Relaxed structures from a DFT study of InCl3 adsorbed on TiN(111), with a full layer of NH in the places of the next N

They can include metastable forms and reference structures, such as a clean host or a free molecule. Learned potentials proposed many of the starting structures, and made any amorphous part.

A slab (Cl3H12InN48O12Ti48), relaxed in r2SCAN+rVV10 with the first 48 atoms held:
124
Lattice="10.3475 0 0 -5.1737 8.9612 0 0 0 31" pbc="T T F"
O 1.725 0 5
O 6.898 0 5
O -0.862 1.494 5
O 4.311 1.494 5
O 1.725 2.987 5
O 6.898 2.987 5
O -0.862 4.481 5
O 4.311 4.481 5
O -3.449 5.974 5
O 1.725 5.974 5
O -0.862 7.468 5
O 4.311 7.468 5
Ti 3.449 0 5.95
Ti 8.623 0 5.95
Ti 0.862 1.494 5.95
Ti 6.036 1.494 5.95
Ti -1.725 2.987 5.95
Ti 3.449 2.987 5.95
Ti 0.862 4.481 5.95
Ti 6.036 4.481 5.95
Ti -1.725 5.974 5.95
Ti 3.449 5.974 5.95
Ti -4.311 7.468 5.95
Ti 0.862 7.468 5.95
N 0 0 7.17
N 5.174 0 7.17
N 2.587 1.494 7.17
N 7.761 1.494 7.17
N 0 2.987 7.17
N 5.174 2.987 7.17
N -2.587 4.481 7.17
N 2.587 4.481 7.17
N 0 5.974 7.17
N 5.174 5.974 7.17
N -2.587 7.468 7.17
N 2.587 7.468 7.17
Ti 1.725 0 8.389
Ti 6.898 0 8.389
Ti -0.862 1.494 8.389
Ti 4.311 1.494 8.389
Ti 1.725 2.987 8.389
Ti 6.898 2.987 8.389
Ti -0.862 4.481 8.389
Ti 4.311 4.481 8.389
Ti -3.449 5.974 8.389
Ti 1.725 5.974 8.389
Ti -0.862 7.468 8.389
Ti 4.311 7.468 8.389
N 3.451 0.001 9.611
N 8.624 0 9.614
N 0.863 1.492 9.611
N 6.034 1.495 9.614
N 3.447 2.991 9.609
N 8.621 2.985 9.61
N 0.86 4.481 9.609
N 6.034 4.481 9.61
N -1.723 5.973 9.609
N 3.448 5.976 9.612
N -4.308 7.468 9.608
N 0.863 7.469 9.611
Ti 2.591 1.5 10.827
Ti 7.76 1.492 10.844
Ti -0.004 2.985 10.825
Ti 5.162 2.996 10.835
Ti 2.58 4.482 10.836
Ti 7.76 4.476 10.823
Ti 0.003 5.978 10.835
Ti 5.179 5.981 10.827
Ti -2.583 7.465 10.835
Ti 2.578 7.473 10.84
Ti -5.162 8.955 10.836
Ti 0.008 8.957 10.839
N -0.859 1.496 12.046
N 4.313 1.497 12.048
N 6.898 2.992 12.046
N -0.862 4.48 12.043
N 6.894 5.975 12.05
N 4.313 7.471 12.048
N 1.728 2.984 12.051
N 4.308 4.481 12.05
N 1.713 5.984 12.054
N -0.848 7.465 12.053
N -3.448 8.959 12.051
N 1.721 8.955 12.067
Ti 3.454 5.952 13.233
Ti -1.746 8.954 13.241
Ti 8.622 0.022 13.284
Ti 0.862 1.499 13.286
Ti 6.052 1.5 13.281
Ti -1.718 3 13.298
Ti 3.453 2.986 13.324
Ti 0.875 4.485 13.282
Ti 6.04 4.482 13.288
Ti -1.729 5.985 13.271
Ti 0.852 7.453 13.316
Ti 6.033 7.469 13.324
N 7.774 1.518 14.316
N 2.592 4.476 14.334
N -2.593 7.468 14.331
N 5.195 0.017 14.436
N 10.342 0.001 14.359
N 2.596 1.481 14.355
N 0.002 2.992 14.352
N 5.177 2.982 14.359
N -2.584 4.485 14.351
N -0.004 5.962 14.381
N 5.158 5.976 14.355
N 2.593 7.502 14.439
H 4.616 0.315 15.225
H 3.16 7.116 15.2
H 7.736 1.482 15.341
H 2.551 4.6 15.348
H -2.459 7.468 15.345
H 10.315 0.015 15.375
H 2.538 1.456 15.37
H 0.003 2.987 15.368
H 5.213 2.959 15.376
H -2.591 4.49 15.367
H -0.186 5.75 15.361
H 5.155 5.909 15.37
In 1.136 7.874 16.266
Cl -1.071 7.634 17.231
Cl 2.267 5.97 17.253
Cl 7.234 0.834 17.355

A slab (Cl3H12InN48O12Ti48), relaxed in r2SCAN+rVV10 with the first 48 atoms held:
124
Lattice="10.3475 0 0 -5.1737 8.9612 0 0 0 31" pbc="T T F"
O 1.725 0 5
O 6.898 0 5
O -0.862 1.494 5
O 4.311 1.494 5
O 1.725 2.987 5
O 6.898 2.987 5
O -0.862 4.481 5
O 4.311 4.481 5
O -3.449 5.974 5
O 1.725 5.974 5
O -0.862 7.468 5
O 4.311 7.468 5
Ti 3.449 0 5.95
Ti 8.623 0 5.95
Ti 0.862 1.494 5.95
Ti 6.036 1.494 5.95
Ti -1.725 2.987 5.95
Ti 3.449 2.987 5.95
Ti 0.862 4.481 5.95
Ti 6.036 4.481 5.95
Ti -1.725 5.974 5.95
Ti 3.449 5.974 5.95
Ti -4.311 7.468 5.95
Ti 0.862 7.468 5.95
N 0 0 7.17
N 5.174 0 7.17
N 2.587 1.494 7.17
N 7.761 1.494 7.17
N 0 2.987 7.17
N 5.174 2.987 7.17
N -2.587 4.481 7.17
N 2.587 4.481 7.17
N 0 5.974 7.17
N 5.174 5.974 7.17
N -2.587 7.468 7.17
N 2.587 7.468 7.17
Ti 1.725 0 8.389
Ti 6.898 0 8.389
Ti -0.862 1.494 8.389
Ti 4.311 1.494 8.389
Ti 1.725 2.987 8.389
Ti 6.898 2.987 8.389
Ti -0.862 4.481 8.389
Ti 4.311 4.481 8.389
Ti -3.449 5.974 8.389
Ti 1.725 5.974 8.389
Ti -0.862 7.468 8.389
Ti 4.311 7.468 8.389
N 3.451 0 9.614
N 8.625 0.001 9.611
N 0.861 1.495 9.614
N 6.037 1.492 9.611
N -1.727 2.991 9.608
N 3.448 2.984 9.61
N 0.861 4.481 9.61
N 6.034 4.481 9.609
N -1.725 5.976 9.612
N 3.451 5.973 9.609
N -4.311 7.469 9.611
N 0.866 7.468 9.608
Ti 2.586 1.492 10.844
Ti 7.765 1.5 10.827
Ti -0.012 2.996 10.835
Ti 5.17 2.985 10.825
Ti 2.586 4.476 10.822
Ti 7.754 4.481 10.836
Ti 0.005 5.981 10.827
Ti 5.177 5.978 10.835
Ti -2.596 7.473 10.841
Ti 2.591 7.465 10.835
Ti -5.166 8.957 10.839
Ti 0.012 8.954 10.836
N -0.86 1.497 12.049
N 4.315 1.496 12.047
N 1.724 2.992 12.046
N 4.312 4.48 12.043
N 1.72 5.975 12.049
N -0.861 7.471 12.048
N 6.902 2.984 12.051
N -0.865 4.48 12.05
N 6.887 5.984 12.054
N 4.326 7.465 12.053
N -3.453 8.954 12.067
N 1.727 8.959 12.051
Ti -1.719 5.952 13.233
Ti 3.428 8.953 13.242
Ti 3.449 0.022 13.284
Ti 0.878 1.499 13.28
Ti 6.036 1.499 13.285
Ti -1.72 2.986 13.324
Ti 3.456 3 13.299
Ti 0.867 4.481 13.289
Ti 6.05 4.485 13.283
Ti 3.445 5.985 13.269
Ti 0.86 7.469 13.323
Ti 6.026 7.453 13.315
N 2.601 1.517 14.317
N -2.581 4.475 14.334
N 2.581 7.468 14.332
N 0.021 0.015 14.436
N 5.169 0 14.358
N 7.77 1.481 14.355
N 0.004 2.982 14.359
N 5.176 2.992 14.351
N 2.59 4.485 14.351
N -0.016 5.976 14.355
N 5.17 5.961 14.381
N -2.579 7.502 14.44
H 9.794 0.313 15.228
H -2.007 7.114 15.196
H 2.561 1.483 15.341
H -2.62 4.597 15.348
H 2.715 7.465 15.346
H 5.142 0.014 15.375
H 7.712 1.458 15.37
H 0.039 2.96 15.375
H 5.177 2.987 15.368
H 2.584 4.491 15.368
H 4.981 5.754 15.36
H -0.019 5.909 15.37
In -4.03 7.867 16.265
Cl 4.115 7.606 17.231
Cl -2.887 5.971 17.256
Cl 2.051 0.834 17.355

A slab (Cl3H12InN48O12Ti48), relaxed in r2SCAN+rVV10 with the first 48 atoms held:
124
Lattice="10.3475 0 0 -5.1737 8.9612 0 0 0 31" pbc="T T F"
O 1.725 0 5
O 6.898 0 5
O -0.862 1.494 5
O 4.311 1.494 5
O 1.725 2.987 5
O 6.898 2.987 5
O -0.862 4.481 5
O 4.311 4.481 5
O -3.449 5.974 5
O 1.725 5.974 5
O -0.862 7.468 5
O 4.311 7.468 5
Ti 3.449 0 5.95
Ti 8.623 0 5.95
Ti 0.862 1.494 5.95
Ti 6.036 1.494 5.95
Ti -1.725 2.987 5.95
Ti 3.449 2.987 5.95
Ti 0.862 4.481 5.95
Ti 6.036 4.481 5.95
Ti -1.725 5.974 5.95
Ti 3.449 5.974 5.95
Ti -4.311 7.468 5.95
Ti 0.862 7.468 5.95
N 0 0 7.17
N 5.174 0 7.17
N 2.587 1.494 7.17
N 7.761 1.494 7.17
N 0 2.987 7.17
N 5.174 2.987 7.17
N -2.587 4.481 7.17
N 2.587 4.481 7.17
N 0 5.974 7.17
N 5.174 5.974 7.17
N -2.587 7.468 7.17
N 2.587 7.468 7.17
Ti 1.725 0 8.389
Ti 6.898 0 8.389
Ti -0.862 1.494 8.389
Ti 4.311 1.494 8.389
Ti 1.725 2.987 8.389
Ti 6.898 2.987 8.389
Ti -0.862 4.481 8.389
Ti 4.311 4.481 8.389
Ti -3.449 5.974 8.389
Ti 1.725 5.974 8.389
Ti -0.862 7.468 8.389
Ti 4.311 7.468 8.389
N 3.45 0 9.613
N 8.627 0 9.611
N 0.862 1.494 9.613
N 6.039 1.493 9.61
N -1.725 2.99 9.609
N 3.447 2.984 9.612
N 0.86 4.483 9.609
N 6.034 4.48 9.61
N -1.726 5.978 9.612
N 3.45 5.972 9.609
N 0.865 7.469 9.609
N 6.036 7.467 9.613
Ti 0.011 0.001 10.844
Ti 5.186 0.001 10.837
Ti 2.583 1.485 10.845
Ti 7.769 1.497 10.828
Ti -0.005 2.998 10.837
Ti 5.173 2.982 10.828
Ti 2.583 4.479 10.826
Ti 7.757 4.485 10.828
Ti 0.001 5.981 10.826
Ti 5.169 5.965 10.839
Ti -2.593 7.477 10.845
Ti 2.591 7.466 10.825
N -0.862 1.5 12.047
N 4.317 1.491 12.048
N 1.719 2.988 12.046
N 1.725 5.975 12.05
N 6.894 5.972 12.048
N -0.858 7.474 12.046
N 4.315 7.463 12.046
N 1.725 0.001 12.076
N 6.906 0 12.05
N 6.899 2.988 12.051
N -0.865 4.488 12.05
N 4.308 4.475 12.05
Ti 3.466 0.013 13.282
Ti 8.61 0.003 13.252
Ti 0.851 1.506 13.28
Ti 6.031 1.496 13.303
Ti -1.716 2.985 13.305
Ti 3.46 3.007 13.251
Ti 0.864 4.479 13.3
Ti 6.041 4.492 13.305
Ti -1.715 5.964 13.251
Ti 3.457 5.981 13.301
Ti 0.859 7.475 13.302
Ti 6.038 7.455 13.283
N 5.186 0.001 14.341
N -0.005 2.998 14.342
N 5.169 5.964 14.342
N 0.019 0.003 14.408
N 2.579 1.475 14.412
N 7.768 1.49 14.351
N 5.168 2.984 14.351
N -2.586 4.488 14.351
N 2.584 4.471 14.352
N -0.007 5.983 14.352
N -2.599 7.483 14.409
N 2.598 7.471 14.352
H 2.78 2.022 15.252
H -2.235 7.034 15.254
H 4.625 8.864 15.254
H 7.747 1.473 15.367
H 0.088 2.905 15.358
H 5.166 2.994 15.367
H -2.572 4.469 15.367
H 2.575 4.478 15.369
H 0.001 5.971 15.369
H 5.193 6.085 15.359
H 2.582 7.456 15.369
H -0.113 8.919 15.358
In 1.728 0.004 16.158
Cl 1.056 2.069 17.244
Cl 5.446 7.352 17.241
Cl -1.323 8.508 17.243

A slab (Cl3H12InN48O12Ti48), relaxed in r2SCAN+rVV10 with the first 48 atoms held:
124
Lattice="10.3475 0 0 -5.1737 8.9612 0 0 0 31" pbc="T T F"
O 1.725 0 5
O 6.898 0 5
O -0.862 1.494 5
O 4.311 1.494 5
O 1.725 2.987 5
O 6.898 2.987 5
O -0.862 4.481 5
O 4.311 4.481 5
O -3.449 5.974 5
O 1.725 5.974 5
O -0.862 7.468 5
O 4.311 7.468 5
Ti 3.449 0 5.95
Ti 8.623 0 5.95
Ti 0.862 1.494 5.95
Ti 6.036 1.494 5.95
Ti -1.725 2.987 5.95
Ti 3.449 2.987 5.95
Ti 0.862 4.481 5.95
Ti 6.036 4.481 5.95
Ti -1.725 5.974 5.95
Ti 3.449 5.974 5.95
Ti -4.311 7.468 5.95
Ti 0.862 7.468 5.95
N 0 0 7.17
N 5.174 0 7.17
N 2.587 1.494 7.17
N 7.761 1.494 7.17
N 0 2.987 7.17
N 5.174 2.987 7.17
N -2.587 4.481 7.17
N 2.587 4.481 7.17
N 0 5.974 7.17
N 5.174 5.974 7.17
N -2.587 7.468 7.17
N 2.587 7.468 7.17
Ti 1.725 0 8.389
Ti 6.898 0 8.389
Ti -0.862 1.494 8.389
Ti 4.311 1.494 8.389
Ti 1.725 2.987 8.389
Ti 6.898 2.987 8.389
Ti -0.862 4.481 8.389
Ti 4.311 4.481 8.389
Ti -3.449 5.974 8.389
Ti 1.725 5.974 8.389
Ti -0.862 7.468 8.389
Ti 4.311 7.468 8.389
N 3.449 0 9.613
N 8.626 -0.001 9.612
N 0.86 1.498 9.612
N 6.035 1.492 9.612
N 3.447 2.987 9.61
N 8.621 2.987 9.608
N 0.861 4.482 9.609
N 6.033 4.479 9.608
N -1.726 5.976 9.611
N 3.453 5.975 9.612
N -4.31 7.468 9.612
N 0.867 7.469 9.61
Ti 0.008 0 10.838
Ti 2.583 1.493 10.839
Ti 7.762 1.494 10.826
Ti -0.01 3 10.836
Ti 5.168 2.983 10.832
Ti 2.585 4.483 10.823
Ti 7.752 4.481 10.832
Ti 0.006 5.984 10.829
Ti 5.185 5.975 10.841
Ti -2.591 7.472 10.838
Ti 2.589 7.468 10.835
Ti 0.003 8.953 10.838
N -0.862 1.495 12.05
N 4.313 1.497 12.046
N 1.721 2.991 12.049
N -0.865 4.478 12.042
N 4.311 4.481 12.048
N 6.897 2.984 12.051
N 1.722 5.978 12.053
N 6.891 5.974 12.053
N -0.863 7.471 12.052
N 4.331 7.466 12.056
N -3.45 8.959 12.064
N 1.724 8.958 12.054
Ti -1.722 5.923 13.205
Ti 3.451 0.044 13.266
Ti 0.866 1.495 13.302
Ti 6.034 1.495 13.287
Ti 3.449 3.003 13.29
Ti 8.621 2.979 13.305
Ti 0.862 4.487 13.287
Ti 6.043 4.483 13.305
Ti 3.449 5.981 13.279
Ti -4.305 7.459 13.306
Ti 0.857 7.471 13.316
Ti 3.447 8.96 13.274
N 2.587 1.519 14.329
N 7.764 4.471 14.336
N 0.008 0 14.356
N 5.166 0.002 14.36
N 7.763 1.485 14.352
N -0.004 2.99 14.357
N 5.168 2.986 14.354
N 2.584 4.488 14.351
N -0.022 5.979 14.358
N 5.174 5.967 14.355
N 2.591 7.468 14.351
N -2.557 7.512 14.513
H -1.679 7.138 14.911
H 10.118 -0.001 15.347
H 2.637 1.485 15.349
H 5.125 0.047 15.375
H 7.742 1.475 15.368
H 0.001 2.985 15.373
H 5.158 2.972 15.37
H 2.579 4.476 15.366
H -2.527 4.557 15.352
H -0.034 5.872 15.371
H 5.026 5.964 15.363
H 2.635 7.458 15.367
In -3.24 7.668 16.574
Cl 4.858 7.507 17.326
Cl -2.014 5.778 17.394
Cl 2.909 0.69 17.463

A slab (Cl3H12InN48O12Ti48), relaxed in rev-vdW-DF2 with the first 48 atoms held:
124
Lattice="10.362 0 0 -5.181 8.9737 0 0 0 31.0434" pbc="T T F"
O 1.727 0 5.007
O 6.908 0 5.007
O -0.863 1.496 5.007
O 4.317 1.496 5.007
O 1.727 2.991 5.007
O 6.908 2.991 5.007
O -0.863 4.487 5.007
O 4.317 4.487 5.007
O -3.454 5.982 5.007
O 1.727 5.982 5.007
O -0.863 7.479 5.007
O 4.317 7.479 5.007
Ti 3.454 0 5.958
Ti 8.635 0 5.958
Ti 0.863 1.496 5.958
Ti 6.045 1.496 5.958
Ti -1.727 2.991 5.958
Ti 3.454 2.991 5.958
Ti 0.863 4.487 5.958
Ti 6.045 4.487 5.958
Ti -1.727 5.982 5.958
Ti 3.454 5.982 5.958
Ti -4.317 7.479 5.958
Ti 0.863 7.479 5.958
N 0 0 7.18
N 5.181 0 7.18
N 2.591 1.496 7.18
N 7.772 1.496 7.18
N 0 2.991 7.18
N 5.181 2.991 7.18
N -2.591 4.487 7.18
N 2.591 4.487 7.18
N 0 5.982 7.18
N 5.181 5.982 7.18
N -2.591 7.479 7.18
N 2.591 7.479 7.18
Ti 1.727 0 8.401
Ti 6.908 0 8.401
Ti -0.863 1.496 8.401
Ti 4.317 1.496 8.401
Ti 1.727 2.991 8.401
Ti 6.908 2.991 8.401
Ti -0.863 4.487 8.401
Ti 4.317 4.487 8.401
Ti -3.454 5.982 8.401
Ti 1.727 5.982 8.401
Ti -0.863 7.479 8.401
Ti 4.317 7.479 8.401
N 3.457 0 9.626
N 8.637 0 9.627
N 0.865 1.494 9.622
N 6.043 1.496 9.627
N 3.453 2.995 9.621
N 8.634 2.989 9.622
N 0.862 4.489 9.622
N 6.043 4.487 9.624
N -1.725 5.982 9.622
N 3.453 5.985 9.625
N -4.314 7.478 9.621
N 0.865 7.48 9.625
Ti 2.593 1.505 10.842
Ti -0.002 2.989 10.838
Ti -2.589 4.483 10.842
Ti 2.588 4.489 10.849
Ti 5.184 5.99 10.844
Ti -5.167 8.969 10.85
Ti 7.771 1.495 10.858
Ti 5.17 2.997 10.852
Ti 0.001 5.989 10.852
Ti -2.587 7.472 10.851
Ti 2.584 7.483 10.855
Ti 0.009 8.969 10.858
N -0.859 1.498 12.061
N 4.32 1.499 12.063
N 1.73 2.988 12.064
N 6.909 2.996 12.062
N -0.865 4.487 12.058
N 4.315 4.487 12.067
N 1.717 5.997 12.07
N 6.904 5.984 12.067
N -0.849 7.473 12.073
N 4.319 7.48 12.064
N -3.453 8.971 12.064
N 1.722 8.967 12.084
Ti -1.753 8.967 13.243
Ti 8.631 0.015 13.29
Ti 0.859 1.499 13.303
Ti 6.068 1.51 13.296
Ti -1.719 3.003 13.312
Ti 3.455 2.988 13.336
Ti 0.874 4.485 13.273
Ti 6.05 4.489 13.299
Ti -1.731 5.996 13.301
Ti 3.456 5.958 13.262
Ti 6.039 7.48 13.336
Ti 0.858 7.465 13.352
N 7.786 1.52 14.344
N 10.355 0.001 14.385
N 2.599 1.482 14.38
N 0.003 2.997 14.376
N 5.184 2.987 14.384
N -2.588 4.491 14.378
N 2.591 4.481 14.359
N -0.012 5.972 14.402
N 5.166 5.984 14.382
N -2.599 7.482 14.361
N 5.203 0.031 14.467
N 2.595 7.497 14.454
H 4.558 0.359 15.206
H 3.121 7.195 15.286
H 10.316 0.026 15.411
H 2.543 1.438 15.404
H 7.789 1.46 15.378
H 0.017 2.998 15.401
H 5.207 2.978 15.41
H -2.589 4.489 15.403
H 2.508 4.589 15.381
H -0.038 5.679 15.387
H 5.182 5.926 15.406
H -2.482 7.53 15.386
In 1.004 7.957 16.334
Cl 1.739 5.833 17.271
Cl -1.225 8.195 17.315
Cl 7.576 0.639 17.398

A slab (Cl3H12InN48O12Ti48), relaxed in vdW-DF2 with the first 48 atoms held:
124
Lattice="10.6041 0 0 -5.3021 9.1834 0 0 0 31.7688" pbc="T T F"
O 1.768 0 5.124
O 7.069 0 5.124
O -0.883 1.531 5.124
O 4.418 1.531 5.124
O 1.768 3.061 5.124
O 7.069 3.061 5.124
O -0.883 4.592 5.124
O 4.418 4.592 5.124
O -3.535 6.122 5.124
O 1.768 6.122 5.124
O -0.883 7.653 5.124
O 4.418 7.653 5.124
Ti 3.534 0 6.098
Ti 8.837 0 6.098
Ti 0.883 1.531 6.098
Ti 6.186 1.531 6.098
Ti -1.768 3.061 6.098
Ti 3.534 3.061 6.098
Ti 0.883 4.592 6.098
Ti 6.186 4.592 6.098
Ti -1.768 6.122 6.098
Ti 3.534 6.122 6.098
Ti -4.418 7.653 6.098
Ti 0.883 7.653 6.098
N 0 0 7.348
N 5.302 0 7.348
N 2.651 1.531 7.348
N 7.953 1.531 7.348
N 0 3.061 7.348
N 5.302 3.061 7.348
N -2.651 4.592 7.348
N 2.651 4.592 7.348
N 0 6.122 7.348
N 5.302 6.122 7.348
N -2.651 7.653 7.348
N 2.651 7.653 7.348
Ti 1.768 0 8.597
Ti 7.069 0 8.597
Ti -0.883 1.531 8.597
Ti 4.418 1.531 8.597
Ti 1.768 3.061 8.597
Ti 7.069 3.061 8.597
Ti -0.883 4.592 8.597
Ti 4.418 4.592 8.597
Ti -3.535 6.122 8.597
Ti 1.768 6.122 8.597
Ti -0.883 7.653 8.597
Ti 4.418 7.653 8.597
N 3.538 0 9.849
N 8.835 0.001 9.85
N 0.882 1.528 9.85
N 3.532 3.061 9.844
N 8.835 3.061 9.847
N 0.879 4.59 9.845
N 6.186 4.594 9.845
N -1.762 6.124 9.85
N 3.533 6.125 9.848
N -4.413 7.656 9.845
N 0.886 7.654 9.85
N 6.183 1.535 9.85
Ti 2.654 1.534 11.092
Ti 7.953 1.531 11.108
Ti -0.006 3.059 11.101
Ti 5.289 3.08 11.107
Ti -2.652 4.593 11.088
Ti 2.637 4.589 11.093
Ti 0.015 6.126 11.117
Ti 5.313 6.137 11.091
Ti -2.653 7.655 11.1
Ti 2.648 7.661 11.104
Ti 0.008 9.181 11.11
Ti 5.301 9.172 11.111
N -0.883 1.531 12.342
N 4.417 1.533 12.343
N 1.766 3.059 12.346
N 7.066 3.066 12.341
N -0.883 4.592 12.343
N 4.416 4.59 12.331
N 1.762 6.123 12.349
N 7.066 6.126 12.346
N 4.416 7.656 12.349
N -3.536 9.18 12.346
N -0.866 7.651 12.351
N 1.771 9.178 12.363
Ti 3.549 6.052 13.501
Ti 8.832 0.042 13.616
Ti 0.876 1.528 13.611
Ti 6.186 1.534 13.626
Ti 3.528 3.043 13.64
Ti -1.766 3.08 13.616
Ti 0.894 4.589 13.641
Ti 6.194 4.598 13.621
Ti -1.761 6.132 13.608
Ti -1.769 9.18 13.603
Ti 0.897 7.646 13.652
Ti 6.176 7.652 13.652
N 5.298 0.007 14.679
N 10.602 0 14.7
N 2.651 1.522 14.691
N 7.949 1.563 14.67
N -0.006 3.059 14.693
N 5.297 3.065 14.693
N -2.653 4.598 14.689
N 2.655 4.582 14.676
N -0.002 6.113 14.694
N 5.287 6.121 14.688
N -2.649 7.653 14.69
N 2.654 7.734 14.898
H 3.454 7.2 15.269
H 10.573 0.043 15.72
H 2.632 1.506 15.711
H 8.004 1.572 15.692
H -0.016 3.04 15.713
H 5.302 3.071 15.714
H -2.651 4.598 15.71
H 2.717 4.65 15.695
H 5.263 6.037 15.707
H -0.077 6.125 15.713
H -2.617 7.65 15.711
H -0.15 9.175 15.69
In 2.176 7.953 17.122
Cl -0.164 7.817 17.808
Cl 8.56 0.812 17.916
Cl 3.425 5.962 17.854
